Relaxed surfaces of LiCa6Nb16O32 (P2)

Miller indices refer to the conventional cell with roughly a = 23.0 Å, b = 5.9 Å, c = 5.1 Å, beta = 89.8°. A slab's termination, or an adsorbate's site, needn't be the most stable one. Unless it was free, the lattice is the bulk crystal's, which may come from another functional.

A (100) slab (12 Ca, 2 Li, 32 Nb and 64 O atoms), relaxed in r2SCAN:
110
Lattice="7.7794 0 0 1.0779 7.7043 0 0 0 37.9918" pbc="T T F"
Li 6.043 5.34 7.785
O 2.194 3.105 8.938
O 7.12 4.11 8.905
O 4.447 5.038 8.93
O 6.59 6.883 8.912
O 2.75 0.178 8.962
O 7.72 1.169 8.961
O 4.967 2.159 8.982
O 1.626 6.004 8.977
Nb 6.057 0.844 10.117
Nb 3.291 1.797 10.112
Nb 0.521 2.79 10.097
Nb 2.705 4.691 10.11
Nb 7.754 5.652 10.146
Nb 2.142 7.631 10.117
Nb 5.5 3.744 10.161
Nb 4.951 6.643 10.154
O 2.742 0.222 11.405
O 2.163 3.09 11.384
O 7.19 4.066 11.396
O 6.604 6.937 11.401
O 7.7 1.156 11.466
O 4.982 2.153 11.485
O 4.353 5 11.481
O 1.655 6.025 11.48
Ca 6.922 2.635 13.07
Ca 3.608 3.142 13.07
Ca 3.559 6.482 13.077
Ca 8.056 7.009 13.078
O 6.193 0.775 14.714
O 5.561 3.608 14.713
O 2.841 4.626 14.713
O 2.209 7.462 14.714
O 3.361 1.713 14.777
O 0.596 2.69 14.776
O 7.79 5.566 14.775
O 5.023 6.543 14.776
Nb 2.82 0.121 16.042
Nb 7.839 1.075 16.044
Nb 5.036 2.02 16.042
Nb 2.247 3.006 16.042
Nb 7.249 3.974 16.041
Nb 4.489 4.926 16.042
Nb 1.685 5.871 16.043
Nb 6.675 6.858 16.041
O 3.36 1.71 17.311
O 0.598 2.692 17.311
O 7.788 5.563 17.31
O 5.027 6.543 17.31
O 6.192 0.776 17.378
O 5.56 3.61 17.377
O 2.841 4.628 17.377
O 2.209 7.462 17.378
Ca 6.92 2.636 18.996
Ca 3.616 3.146 18.996
Ca 3.57 6.489 18.996
Ca 8.045 6.998 18.996
O 7.696 1.154 20.615
O 4.977 2.172 20.614
O 4.345 5.006 20.614
O 1.627 6.025 20.614
O 2.748 0.22 20.681
O 2.159 3.09 20.682
O 7.178 4.071 20.681
O 6.588 6.943 20.681
Nb 6.049 0.856 21.949
Nb 5.501 3.763 21.948
Nb 2.698 4.708 21.949
Nb 7.717 5.661 21.95
Nb 4.94 6.628 21.95
Nb 2.15 7.615 21.95
Nb 3.288 1.808 21.951
Nb 0.511 2.776 21.951
O 2.747 0.216 23.216
O 2.163 3.092 23.217
O 7.176 4.07 23.216
O 6.591 6.943 23.215
O 7.695 1.156 23.279
O 4.977 2.173 23.278
O 4.346 5.006 23.278
O 1.624 6.025 23.279
Ca 6.919 2.638 24.922
Ca 3.629 3.155 24.914
Ca 3.562 6.479 24.914
Ca 8.041 6.99 24.921
O 6.174 0.784 26.506
O 5.562 3.613 26.526
O 2.845 4.656 26.512
O 2.204 7.471 26.511
O 3.357 1.726 26.591
O 0.594 2.705 26.596
O 7.789 5.566 26.608
O 5.028 6.537 26.587
Nb 2.837 0.131 27.838
Nb 7.821 1.076 27.831
Nb 2.244 3.043 27.845
Nb 5.026 2.029 27.875
Nb 7.264 3.982 27.895
Nb 4.503 4.916 27.875
Nb 1.67 5.881 27.882
Nb 6.664 6.863 27.88
O 6.177 0.768 29.01
O 5.578 3.631 29.031
O 2.82 4.63 29.014
O 4.986 6.551 29.03
O 3.301 1.721 29.08
O 0.628 2.63 29.087
O 7.808 5.594 29.054
O 2.255 7.558 29.062
Li 1.698 1.393 30.207

A (221) slab (30 Ca, 5 Li, 80 Nb and 160 O atoms), relaxed in r2SCAN with the first 92 atoms held:
275
Lattice="11.7779 0 0 -3.029 23.5159 0 0 0 27.2151" pbc="T T F"
Ca 7.175 6.402 11.542
Ca -0.279 17.803 11.494
O 4.005 16.046 11.637
O -1.883 16.133 11.634
O -0.311 4.63 11.676
O 8.534 4.626 11.695
O 2.671 4.683 11.728
O 5.574 4.699 11.657
O 1.094 16.058 11.665
O 6.974 16.131 11.719
Ca 11.239 0.2 12.178
Nb 1.172 3.214 12.223
Nb 4.13 3.209 12.246
Nb 7.05 3.209 12.249
Nb 9.991 3.21 12.242
Nb -0.362 14.624 12.211
Nb 2.53 14.627 12.246
Nb 5.463 14.613 12.205
Nb 8.438 14.651 12.196
Li 9.903 11.892 12.481
Nb 5.464 9.138 12.739
Nb 2.55 9.176 12.729
Nb -1.989 20.575 12.718
Nb 0.97 20.578 12.698
Nb 3.911 20.58 12.692
Nb 6.831 20.58 12.695
Ca 2.75 0.072 12.763
Nb -0.369 9.149 12.752
Nb 8.41 9.153 12.782
O 8.289 19.105 13.212
O 2.428 19.162 13.246
O 1.099 7.636 13.317
O 3.982 7.666 13.26
O 6.95 7.72 13.324
O 9.89 7.746 13.287
O 5.387 19.09 13.284
O -0.506 19.158 13.265
Ca -0.541 5.982 13.446
Ca 3.787 17.39 13.396
O 10.022 1.536 13.645
O 1.146 1.552 13.573
O 4.109 1.605 13.64
O 7.04 1.61 13.616
O -0.465 13.095 13.582
O 8.47 13.107 13.582
O 2.55 13.151 13.649
O 5.487 13.098 13.666
O 1.078 10.079 13.842
O 9.901 10.165 13.771
O -0.506 21.634 13.81
O 2.425 21.639 13.786
O 8.29 21.708 13.782
O 4.051 10.124 13.86
O 6.903 10.135 13.853
O 5.388 21.693 13.854
Ca 2.749 5.858 14.028
Ca 7.072 17.259 13.979
O 1.147 4.155 14.142
O -0.422 15.502 14.122
O 5.469 15.589 14.119
O 4.107 4.082 14.18
O 7.04 4.086 14.162
O 10.023 4.139 14.213
O 8.445 15.513 14.15
O 2.547 15.587 14.205
Nb -0.297 2.664 14.731
Nb 2.623 2.665 14.734
Nb 5.564 2.666 14.728
Nb 8.523 2.669 14.709
Nb 1.036 14.069 14.691
Nb 4.012 14.107 14.681
Nb 6.989 14.08 14.697
Nb 9.882 14.083 14.731
Ca 3.784 23.172 14.663
Li 5.477 11.348 14.967
Nb 1.037 8.594 15.225
Nb 6.982 8.605 15.238
Nb 9.901 8.632 15.215
Nb -0.516 20.036 15.178
Nb 2.405 20.036 15.18
Nb 5.363 20.031 15.203
Nb 8.321 20.034 15.184
Ca 7.073 23.044 15.249
Nb 3.983 8.609 15.268
O -0.444 7.122 15.745
O -1.999 18.618 15.731
O 3.863 18.561 15.698
O 8.45 7.092 15.802
O 2.524 7.176 15.809
O 5.464 7.202 15.772
O 0.96 18.545 15.769
O 6.845 18.614 15.751
Nb -1.927 21.551 7.806
Nb 1.019 21.567 7.802
Nb 3.909 21.566 7.815
Nb 6.829 21.559 7.818
Nb -0.425 10.247 7.902
Nb 2.489 10.234 7.895
Nb 8.496 10.212 7.852
Nb 5.583 10.295 7.937
Ca 11.446 1.275 8.086
O 4.061 8.984 8.063
O 7.019 8.81 8.247
O 8.345 20.242 8.239
O 9.952 8.705 8.261
O 1.05 8.828 8.3
O 2.484 20.062 8.283
O -0.447 20.158 8.253
O 5.364 20.166 8.302
O 3.991 11.369 8.561
O -0.366 14.395 8.625
Ca 0.932 18.328 8.59
O 10.046 2.773 8.746
Ca 8.388 6.953 8.669
O 5.479 14.197 8.703
O -0.506 22.705 8.712
O 5.41 22.711 8.74
O 1.13 2.683 8.797
O 4.11 2.69 8.799
O 7.109 2.73 8.827
O 8.346 22.685 8.804
O 2.471 22.789 8.817
O 1.102 11.303 8.857
O 7.049 11.276 8.878
O 9.882 11.251 8.888
O 8.458 14.106 8.854
O 2.532 14.179 8.89
Ca -0.037 6.918 9.069
O 2.52 16.698 9.132
Ca 4.224 18.284 9.072
O 10.017 5.337 9.228
O 4.099 5.118 9.308
O 1.186 5.162 9.319
O 8.434 16.525 9.281
O 5.502 16.584 9.299
O 7.124 5.28 9.4
O -0.356 16.77 9.4
Nb 4.126 15.118 9.603
Nb 1.009 15.195 9.611
Ca 3.892 0.758 9.725
Nb 2.642 3.761 9.728
Nb 5.588 3.792 9.717
Nb -1.884 15.206 9.671
Nb 6.972 15.17 9.666
Nb -0.294 3.825 9.778
Nb 8.556 3.808 9.756
Ca 7.251 0.758 9.979
Li 8.358 12.514 9.974
Li 2.471 12.546 10.09
Nb -0.525 21.093 10.218
Nb 2.448 21.114 10.224
Nb 5.406 21.114 10.24
Nb 8.343 21.103 10.194
Nb 9.917 9.648 10.289
Nb 1.07 9.737 10.298
Nb 4.042 9.716 10.285
Nb 6.972 9.672 10.276
O 0.951 19.657 10.726
O 5.484 8.195 10.803
O 8.415 8.189 10.768
O -0.361 8.271 10.826
O 2.562 8.318 10.769
O -1.956 19.637 10.805
O 3.922 19.716 10.783
O 6.849 19.709 10.772
Ca 8.206 17.915 10.916
Ca 3.874 6.498 10.964
O 1.141 13.696 11.044
O 5.59 2.128 11.082
O 8.54 2.183 11.137
O 11.458 2.175 11.125
O 9.903 13.641 11.105
O 3.921 13.673 11.059
O 6.994 13.681 11.09
O 2.666 2.09 11.168
O 5.479 10.65 11.321
O 8.46 10.705 11.331
O 2.596 10.752 11.281
O -1.956 22.227 11.348
O 0.933 22.232 11.271
O 3.923 22.189 11.265
O 6.865 22.175 11.289
O -0.436 10.7 11.373
Ca -0.614 16.887 15.833
Ca 6.868 5.491 15.854
O 8.498 1.034 16.095
O 4.047 12.54 16.092
O 6.902 12.528 16.099
O 5.609 1.027 16.167
O 2.613 1.072 16.176
O 11.444 1.088 16.155
O 1.029 12.536 16.214
O 9.927 12.596 16.193
O 5.479 9.622 16.306
O -2.005 21.07 16.284
O 0.94 21.124 16.339
O 6.855 21.076 16.299
O 3.865 21.164 16.254
O 2.419 9.576 16.412
O -0.392 9.476 16.541
O 8.535 9.496 16.453
Ca 2.657 16.747 16.508
O -0.309 3.587 16.641
O 2.616 3.556 16.623
O 8.5 3.641 16.605
O 1.016 15.05 16.607
O 4.039 14.987 16.639
O 6.946 14.972 16.637
O 5.593 3.619 16.676
Ca 10.119 5.472 16.67
O -1.852 15.056 16.717
Nb 5.468 13.539 17.149
Nb 1.132 2.167 17.189
Nb 4.091 2.162 17.202
Nb 7.065 2.186 17.208
Nb 9.974 2.189 17.229
Nb -0.405 13.595 17.165
Nb 2.575 13.584 17.167
Nb 8.373 13.55 17.171
Li 1.358 10.891 17.39
Ca -0.729 22.513 17.457
Nb 6.825 19.433 17.65
Nb 5.461 8.067 17.705
Nb -2.022 19.454 17.667
Nb 0.942 19.474 17.71
Nb 3.887 19.506 17.699
Ca 2.657 22.525 17.718
Nb 2.667 8.234 17.911
Nb 8.265 8.182 17.911
O 6.905 6.562 18.037
O -0.589 17.986 18.025
O 5.341 18.106 18.119
O 2.43 18.156 18.135
Ca 2.13 5.128 18.16
O 3.97 6.557 18.203
O 9.944 7.034 18.186
Nb -0.441 8.548 18.25
O 8.283 17.929 18.209
O 1.035 7.019 18.308
Ca 6.545 16.337 18.359
O 4.069 0.508 18.627
O 2.535 12.046 18.647
O 8.358 12.018 18.622
O -0.58 20.539 18.596
O 2.42 20.586 18.622
O 5.401 20.59 18.62
O 1.127 0.598 18.711
O 7.053 0.594 18.736
O 9.975 0.635 18.662
Ca 5.556 4.955 18.737
O 8.265 20.498 18.671
O 4.051 9.019 18.85
O 1.162 9.435 18.757
Ca -1.877 16.34 18.759
O 6.88 8.961 18.868
O -0.35 12.084 18.943
O 9.849 9.34 18.951
O 1.184 3.171 19.09
O 4.062 3.22 19.12
O 5.487 14.423 19.131
O 2.556 14.532 19.073
O 9.972 3.103 19.153
O 6.979 3.157 19.152
O 8.356 14.543 19.163
Ca 6.867 22.012 19.287
O -0.552 14.504 19.384
Nb 5.526 1.74 19.628
Nb 2.628 1.757 19.61
Nb 8.47 1.784 19.625
Nb 11.487 1.785 19.613
Nb 3.99 13.039 19.601
Nb 6.913 12.987 19.615
Nb 9.78 13.046 19.555
Nb 1.156 13.26 19.578
O 5.442 12.275 20.649

A (22-1) slab (30 Ca, 5 Li, 80 Nb and 160 O atoms), relaxed in r2SCAN with the first 93 atoms held:
275
Lattice="11.7779 0 0 2.8213 23.5417 0 0 0 27.1764" pbc="T T F"
Ca 5.676 1.039 11.386
O 4.071 2.722 11.495
O 7.034 2.799 11.533
O 9.965 2.794 11.509
O 1.169 2.738 11.567
O 2.542 14.313 11.589
O 5.385 14.302 11.593
O 8.4 14.382 11.63
O 11.337 14.341 11.669
Ca 9.735 7.241 11.991
Nb 2.629 4.22 12.075
Nb 5.549 4.222 12.077
Nb 8.489 4.22 12.071
Nb 11.448 4.215 12.052
Ca 5.211 18.674 12.094
Nb 3.954 15.683 12.218
Nb 6.887 15.654 12.187
Nb 9.862 15.684 12.163
Nb 12.839 15.666 12.188
Nb 2.482 10.391 12.534
Nb 5.481 10.375 12.508
Nb 8.4 10.39 12.476
Nb 11.314 10.36 12.501
Ca 1.247 7.374 12.571
Nb 3.829 21.825 12.594
Nb 6.786 21.83 12.617
Nb 9.745 21.825 12.598
Nb 12.686 21.824 12.592
Ca 8.496 18.801 12.678
O 3.973 11.727 13.002
O 6.928 11.678 13.103
O 9.901 11.727 13.1
O 12.754 11.734 13.09
O 11.2 23.246 13.136
O 5.288 23.307 13.103
O 8.27 23.251 13.159
O 14.164 23.323 13.174
Ca 9.738 1.464 13.283
O 5.539 5.825 13.441
O 11.424 5.879 13.394
O 2.606 5.829 13.46
O 8.522 5.895 13.465
O 6.893 17.346 13.51
O 12.78 17.269 13.55
O 9.832 9.245 13.594
O 3.963 9.329 13.585
O 12.801 9.321 13.629
Li 11.327 13.303 13.587
O 9.869 17.291 13.57
O 3.971 17.381 13.589
O 6.949 9.242 13.658
O 5.287 20.707 13.686
O 8.269 20.777 13.712
O 11.203 20.773 13.692
O 14.162 20.723 13.757
Ca 1.249 1.595 13.868
O 8.521 3.295 14.049
O 11.423 3.279 13.977
O 2.608 3.356 14.015
O 5.539 3.35 13.992
O 3.974 14.938 14.113
O 9.894 14.87 14.071
O 12.737 14.859 14.076
O 6.911 14.897 14.151
Nb 7.022 4.771 14.535
Ca 5.309 7.797 14.474
Nb 1.122 4.778 14.56
Nb 4.063 4.776 14.554
Nb 9.98 4.776 14.558
Nb 5.436 16.241 14.645
Ca 12.563 19.23 14.577
Nb 2.46 16.21 14.67
Nb 8.413 16.222 14.671
Nb 11.305 16.239 14.701
Nb 3.974 10.947 14.958
Nb 6.888 10.916 14.983
Nb 9.834 10.947 15.016
Nb 12.833 10.932 14.991
Ca 8.599 7.931 15.054
Nb 5.319 22.381 15.081
Nb 8.26 22.38 15.074
Nb 11.18 22.382 15.077
Nb 14.138 22.387 15.1
Ca 4.07 19.357 15.161
O 11.325 12.283 15.485
O 1.022 0.266 15.642
O 3.953 0.261 15.619
O 9.818 0.322 15.585
O 2.502 12.234 15.586
O 5.475 12.283 15.583
O 8.327 12.29 15.572
O 6.916 0.338 15.657
Ca 5.312 2.021 15.766
O 12.832 9.89 6.36
Nb 5.507 9.307 7.628
Nb 8.344 9.286 7.596
Nb 2.535 9.472 7.562
Nb 11.352 9.491 7.562
Nb 3.855 20.766 7.73
Nb 6.84 20.777 7.726
Nb 9.801 20.761 7.72
Nb 12.689 20.755 7.728
Ca 9.947 6.133 7.944
O 3.966 10.673 8.008
O 9.869 10.715 8.007
O 6.95 10.658 8.059
O 8.329 22.186 8.147
O 5.347 22.1 8.174
O 14.157 22.165 8.183
O 11.264 22.279 8.17
Ca 6.891 0.482 8.514
O 1.038 8.312 8.466
O 8.545 4.635 8.572
O 11.414 4.736 8.628
O 2.61 4.75 8.638
O 4.002 8.163 8.607
O 6.948 8.169 8.577
O 9.901 8.244 8.575
O 5.608 4.699 8.663
O 2.408 19.625 8.69
O 5.352 19.618 8.662
O 8.294 19.628 8.671
O 11.253 19.561 8.75
O 9.789 16.103 8.756
O 12.864 16.131 8.79
Ca 10.229 0.511 8.923
Li 8.651 12.178 8.87
O 4.18 15.534 8.879
Ca 5.366 17.325 9.021
O 8.513 2.081 9.075
O 2.601 2.317 9.127
O 7.092 13.31 9.138
O 5.62 2.144 9.243
O 11.465 2.258 9.157
O 9.872 13.635 9.186
O 12.754 13.662 9.219
O 6.762 15.701 9.311
Ca 2.357 6.71 9.523
O 3.825 13.243 9.48
Nb 4.088 3.643 9.551
Nb 7.051 3.62 9.592
Nb 9.985 3.594 9.612
Nb 1.146 3.67 9.561
Nb 5.464 14.087 9.628
Nb 2.359 14.832 9.626
Nb 8.558 14.882 9.677
Nb 11.353 15.022 9.701
Ca 9.684 18.07 9.709
Ca 5.724 6.687 9.845
Nb 3.975 9.826 10.037
Nb 9.901 9.816 10.015
Nb 6.931 9.85 10.049
Ca 13 18.098 9.971
Nb 12.811 9.841 10.055
Nb 14.182 21.249 10.135
Nb 5.343 21.26 10.102
Nb 8.258 21.273 10.114
Nb 11.229 21.264 10.133
O 8.435 11.186 10.534
O 11.365 11.134 10.593
O 2.486 11.168 10.614
O 5.442 11.207 10.587
O 9.727 22.733 10.613
O 3.849 22.666 10.653
O 6.819 22.744 10.689
O 12.705 22.666 10.665
Ca 2.375 0.923 10.751
O 9.956 5.248 10.949
O 4.087 5.293 10.917
O 7.04 5.243 10.966
O 1.166 5.33 10.992
O 2.588 16.669 11.03
O 11.344 16.762 11.017
O 2.476 8.668 11.084
O 11.366 8.659 11.14
O 5.466 8.756 11.082
O 8.401 8.768 11.088
O 5.382 16.79 11.212
O 8.375 16.848 11.167
O 3.861 20.207 11.196
O 9.718 20.163 11.188
O 12.698 20.202 11.188
O 6.822 20.161 11.253
Li 3.518 12.671 11.361
Li 6.468 13.927 15.791
O 6.988 6.44 15.897
O 1.113 6.398 15.962
O 4.095 6.437 15.964
O 9.95 6.394 15.953
O 5.457 9.772 16.008
O 8.341 9.801 15.977
O 2.465 17.911 16.01
O 2.528 9.809 16.149
O 11.273 9.932 16.077
O 5.442 17.856 16.08
O 8.367 17.856 16.117
O 11.325 17.941 16.093
O 9.713 21.305 16.243
O 12.642 21.274 16.161
O 3.851 21.353 16.207
O 6.769 21.358 16.188
Ca 8.614 2.14 16.396
O 1.107 3.937 16.488
O 4.084 3.87 16.54
O 6.991 3.859 16.464
O 9.961 3.937 16.5
O 5.443 15.402 16.53
O 2.476 15.435 16.619
O 8.347 15.379 16.574
O 11.329 15.487 16.604
Nb 2.584 5.341 17.019
Nb 5.554 5.331 17.038
Nb 8.468 5.345 17.049
Nb 11.406 5.352 17.016
Nb 6.897 16.736 17.113
Nb 3.975 16.763 17.14
Nb 12.796 16.799 17.127
Ca 12.583 8.489 17.161
Nb 9.82 16.756 17.155
Ca 8.014 19.893 17.364
Ca 4.151 8.567 17.462
Nb 2.492 11.509 17.486
Nb 11.486 11.787 17.473
Nb 8.407 12.534 17.531
Nb 3.824 23.015 17.54
Nb 5.266 11.848 17.565
Ca 11.37 19.925 17.592
Nb 12.663 22.939 17.591
Nb 6.757 22.984 17.559
Nb 9.719 22.963 17.602
O 6.758 13.404 17.769
O 5.367 0.918 17.91
O 10.006 13.342 17.871
O 8.384 0.75 18.02
O 11.298 0.812 17.986
O 9.68 10.964 17.985
O 12.911 12.93 17.979
O 3.847 12.984 18.018
O 2.474 0.982 18.08
Ca 0.76 2.555 18.233
Ca 8.309 9.291 18.158
O 7.03 11.03 18.155
Li 2.439 14.311 18.188
O 12.684 10.458 18.349
O 2.564 7.046 18.4
O 5.525 6.98 18.481
O 8.458 6.991 18.488
O 11.409 6.975 18.458
O 4.074 10.523 18.451
O 8.196 21.901 18.491
O 11.196 21.868 18.522
O 14.177 21.883 18.527
Ca 4.099 2.583 18.639
O 3.981 18.341 18.586
O 9.819 18.422 18.591
O 12.801 18.435 18.648
O 5.268 21.964 18.575
O 6.879 18.284 18.662
O 2.549 4.328 18.983
O 5.483 4.421 19.006
O 11.432 4.442 18.971
O 8.466 4.508 18.98
O 3.95 15.871 19.143
O 12.817 15.911 19.076
O 9.796 15.933 19.221
Ca 3.863 20.463 19.176
Nb 4.013 5.848 19.43
Nb 6.973 5.829 19.426
Nb 9.958 5.844 19.419
Nb 1.126 5.852 19.422
Nb 5.419 17.108 19.588
Nb 8.366 17.161 19.606
Nb 2.437 17.276 19.574
Nb 11.368 17.251 19.559
O 6.89 16.766 20.82

A (121) slab (30 Ca, 5 Li, 80 Nb and 160 O atoms), relaxed in r2SCAN with the first 119 atoms held:
275
Lattice="11.7779 0 0 4.3225 23.1058 0 0 0 29.1305" pbc="T T F"
O 1.147 4.244 11.985
O 4.107 4.175 12.03
O 7.04 4.177 12.011
Li 5.477 11.483 12.03
O 3.863 18.733 11.982
O 6.845 18.792 12.028
O 9.779 18.794 12.009
O 10.023 4.236 12.057
O 12.738 18.726 12.054
Ca 11.139 17.048 12.349
O 6.846 21.312 12.303
O 9.776 21.314 12.28
O 12.74 21.375 12.341
O 15.642 21.383 12.267
Nb 3.983 8.793 12.624
Nb 6.982 8.786 12.595
Nb 9.901 8.81 12.569
Nb 12.815 8.774 12.583
Nb 2.623 2.826 12.733
Nb 5.564 2.826 12.727
Nb 8.523 2.828 12.707
Nb 11.481 2.825 12.731
Ca 14.424 16.98 12.943
O 4.043 12.81 12.994
O 6.886 12.798 12.995
Ca 11.135 22.933 12.986
O 12.838 12.81 13.079
O 9.901 12.861 13.056
O 8.45 7.343 13.319
O 2.524 7.427 13.317
O 5.464 7.448 13.278
O 11.334 7.366 13.259
O 6.93 15.249 13.274
O 4.019 15.264 13.3
O 9.899 15.343 13.347
O 12.82 15.335 13.261
O 5.475 9.906 13.499
Ca 6.81 5.712 13.625
O 8.43 9.827 13.579
O 2.477 9.884 13.584
O 11.402 9.874 13.591
Ca 14.424 22.869 13.582
Nb 3.895 19.869 13.841
Nb 6.836 19.87 13.835
Nb 9.756 19.87 13.838
Nb 12.714 19.868 13.861
Nb 5.455 13.904 14.032
Nb 8.388 13.886 13.993
Nb 11.363 13.923 13.98
Nb 14.341 13.897 13.998
O 8.498 1.321 14.228
Ca 10.1 5.651 14.217
O 5.596 1.313 14.301
O 2.614 1.384 14.265
O 11.461 1.381 14.289
O 2.614 3.904 14.541
O 8.499 3.97 14.514
O 5.353 18.52 14.538
O 11.215 18.46 14.511
O 11.459 3.902 14.56
O 5.597 3.962 14.586
Li 12.828 11.21 14.56
O 8.312 18.452 14.584
O 14.197 18.518 14.558
O 5.35 21.041 14.809
O 14.197 21.038 14.833
O 11.215 21.109 14.797
Ca 6.713 16.775 14.878
O 8.313 21.101 14.87
Nb 2.556 8.512 15.125
Nb 5.475 8.537 15.099
Nb 8.389 8.5 15.113
Nb 4.097 2.554 15.237
Nb 11.335 8.519 15.154
Nb 1.138 2.553 15.257
Nb 7.055 2.552 15.26
Nb 9.975 2.553 15.263
O 2.46 12.524 15.525
O 11.395 12.537 15.524
Ca 9.997 16.707 15.472
Ca 6.709 22.659 15.516
O 8.412 12.537 15.609
O 5.475 12.588 15.586
O 4.024 7.069 15.849
O 6.907 7.092 15.789
O 9.876 7.153 15.847
O 12.816 7.175 15.807
O 11.371 14.99 15.83
O 14.281 14.976 15.803
O 8.394 15.061 15.791
O 5.472 15.069 15.876
O 12.826 9.632 16.028
O 4.003 9.554 16.108
O 6.976 9.601 16.121
O 9.829 9.611 16.113
Ca 9.998 22.595 16.112
Ca 2.384 5.438 16.155
Nb 5.33 19.597 16.368
Nb 8.288 19.594 16.391
Nb 11.247 19.595 16.371
Nb 14.187 19.597 16.365
Nb 3.962 13.612 16.523
Nb 6.937 13.649 16.509
Nb 9.914 13.624 16.528
Nb 12.807 13.63 16.561
Ca 5.674 5.378 16.747
O 1.169 1.039 16.831
O 4.071 1.047 16.758
O 7.034 1.108 16.819
O 9.965 1.11 16.795
O 4.072 3.697 17.044
O 6.788 18.186 17.041
O 7.033 3.628 17.09
O 9.965 3.63 17.07
O 1.17 3.689 17.116
Li 8.402 10.936 17.09
O 3.885 18.178 17.113
O 9.77 18.245 17.088
O 12.704 18.247 17.068
O 2.544 9.749 6.41
O 11.312 9.763 6.4
Nb 12.793 9.094 7.493
Nb 9.894 9.247 7.574
Nb 3.951 9.32 7.607
Nb 7.045 9.277 7.684
O 5.445 10.421 8.132
O 2.592 7.86 8.176
O 5.533 7.863 8.198
O 11.35 7.904 8.216
O 8.398 7.898 8.252
O 8.513 10.443 8.444
Ca 7.022 0.441 8.764
Ca 3.983 6.135 8.812
Nb 3.941 20.319 8.881
Nb 6.828 20.323 8.894
Nb 9.746 20.323 8.893
Nb 12.775 20.309 8.881
Ca 7.306 6.138 9.237
O 5.622 1.987 9.306
O 8.482 1.901 9.366
O 11.465 1.916 9.365
O 2.683 1.956 9.396
O 11.266 19.061 9.447
O 5.595 4.579 9.511
O 5.399 18.875 9.522
O 8.283 18.986 9.523
O 14.255 18.97 9.482
O 8.54 4.418 9.607
O 11.452 4.377 9.592
O 2.698 4.547 9.683
O 11.267 21.549 9.746
O 8.328 21.561 9.691
O 14.195 21.552 9.656
O 5.396 21.645 9.761
Nb 2.534 9.012 10.049
Nb 11.403 9.022 10.031
Ca 3.846 17.151 10.009
Nb 5.458 9.03 10.113
Nb 8.454 9.084 10.097
Nb 1.164 3.116 10.153
Nb 4.13 3.132 10.194
Nb 7.059 3.144 10.214
Nb 9.996 3.083 10.167
Li 9.892 11.849 10.191
Ca 11.244 0.106 10.504
O 2.552 13.219 10.499
Ca 7.134 17.181 10.482
O 8.464 13.06 10.589
O 11.306 13.055 10.645
O 3.992 7.596 10.721
O 9.884 7.716 10.741
O 5.45 15.592 10.716
Ca 2.822 0.132 10.77
O 12.874 7.584 10.77
O 6.96 7.71 10.776
O 5.478 13.062 10.791
O 8.414 15.52 10.896
O 11.382 15.492 10.904
O 4.01 10.139 11.009
O 12.858 10.089 10.98
O 6.885 10.182 11.022
O 9.962 10.185 10.972
O 14.346 15.675 10.981
Ca 11.223 5.958 11.053
Nb 5.37 20.133 11.338
Nb 11.263 20.13 11.3
Nb 14.175 20.12 11.329
Nb 3.924 14.128 11.363
Nb 7.065 14.087 11.374
Nb 12.785 14.156 11.426
Nb 8.326 20.134 11.35
Nb 9.913 14.213 11.475
O 1.164 1.621 11.698
O 4.114 1.68 11.749
O 7.032 1.674 11.738
Ca 2.716 5.895 11.737
O 10.018 1.595 11.785
O 6.793 20.827 17.314
Ca 14.096 16.528 17.36
O 9.779 20.747 17.364
O 12.696 20.741 17.351
O 15.646 20.801 17.401
Nb 12.828 8.24 17.646
Nb 8.486 2.286 17.748
Nb 3.959 8.173 17.676
Nb 2.636 2.301 17.77
Nb 5.547 2.293 17.798
Nb 11.44 2.289 17.76
Nb 6.828 8.409 17.812
Nb 9.965 8.39 17.775
O 2.448 6.734 18.105
O 6.987 12.247 18.091
O 9.853 12.237 18.095
Ca 5.595 16.453 18.053
O 5.492 6.944 18.247
O 3.972 12.268 18.151
O 12.807 12.311 18.157
O 11.355 6.757 18.3
O 8.401 7.096 18.264
O 8.407 9.515 18.335
O 3.969 14.793 18.312
Ca 13.987 22.289 18.333
O 6.973 14.72 18.376
O 9.886 14.709 18.372
O 12.803 14.812 18.415
Ca 9.559 5.305 18.521
O 2.554 9.227 18.56
O 11.373 9.249 18.642
O 5.376 9.385 18.57
Ca 5.565 22.315 18.595
Nb 3.868 19.304 18.945
Nb 6.813 19.336 18.93
Nb 9.75 19.267 18.885
Nb 12.679 19.286 18.904
Li 3.851 10.59 19.023
Nb 8.396 13.347 19.043
Nb 11.32 13.346 19.033
Nb 5.481 13.374 19.046
Ca 1.141 5.248 19.063
Nb 2.524 13.424 19.054
O 11.412 0.779 19.339
O 2.616 0.869 19.443
O 5.544 0.878 19.357
O 8.482 0.865 19.412
O 14.11 17.868 19.414
O 5.356 18.042 19.505
O 8.265 17.993 19.491
O 5.543 3.369 19.645
O 8.529 3.446 19.562
O 2.551 3.452 19.614
O 11.409 3.531 19.575
O 11.203 17.831 19.596
O 5.344 20.504 19.733
O 8.327 20.51 19.735
O 14.124 20.462 19.704
O 11.188 20.426 19.795
Ca 9.473 16.271 19.909
Nb 1.093 2.099 20.219
Nb 4.035 2.118 20.216
Nb 7.063 2.11 20.204
Nb 9.979 2.105 20.202
Ca 12.812 16.292 20.289
Ca 9.788 21.977 20.317
O 2.562 12.027 20.675
O 5.451 11.985 20.729
O 5.463 14.496 20.882
O 8.41 14.463 20.895
O 14.245 14.571 20.926
O 11.283 11.993 21.039
O 11.332 14.53 20.958
Nb 6.859 13.125 21.509
Nb 9.785 13.089 21.533
Nb 12.899 13.139 21.477
Nb 3.987 13.239 21.505
O 8.331 12.504 22.655
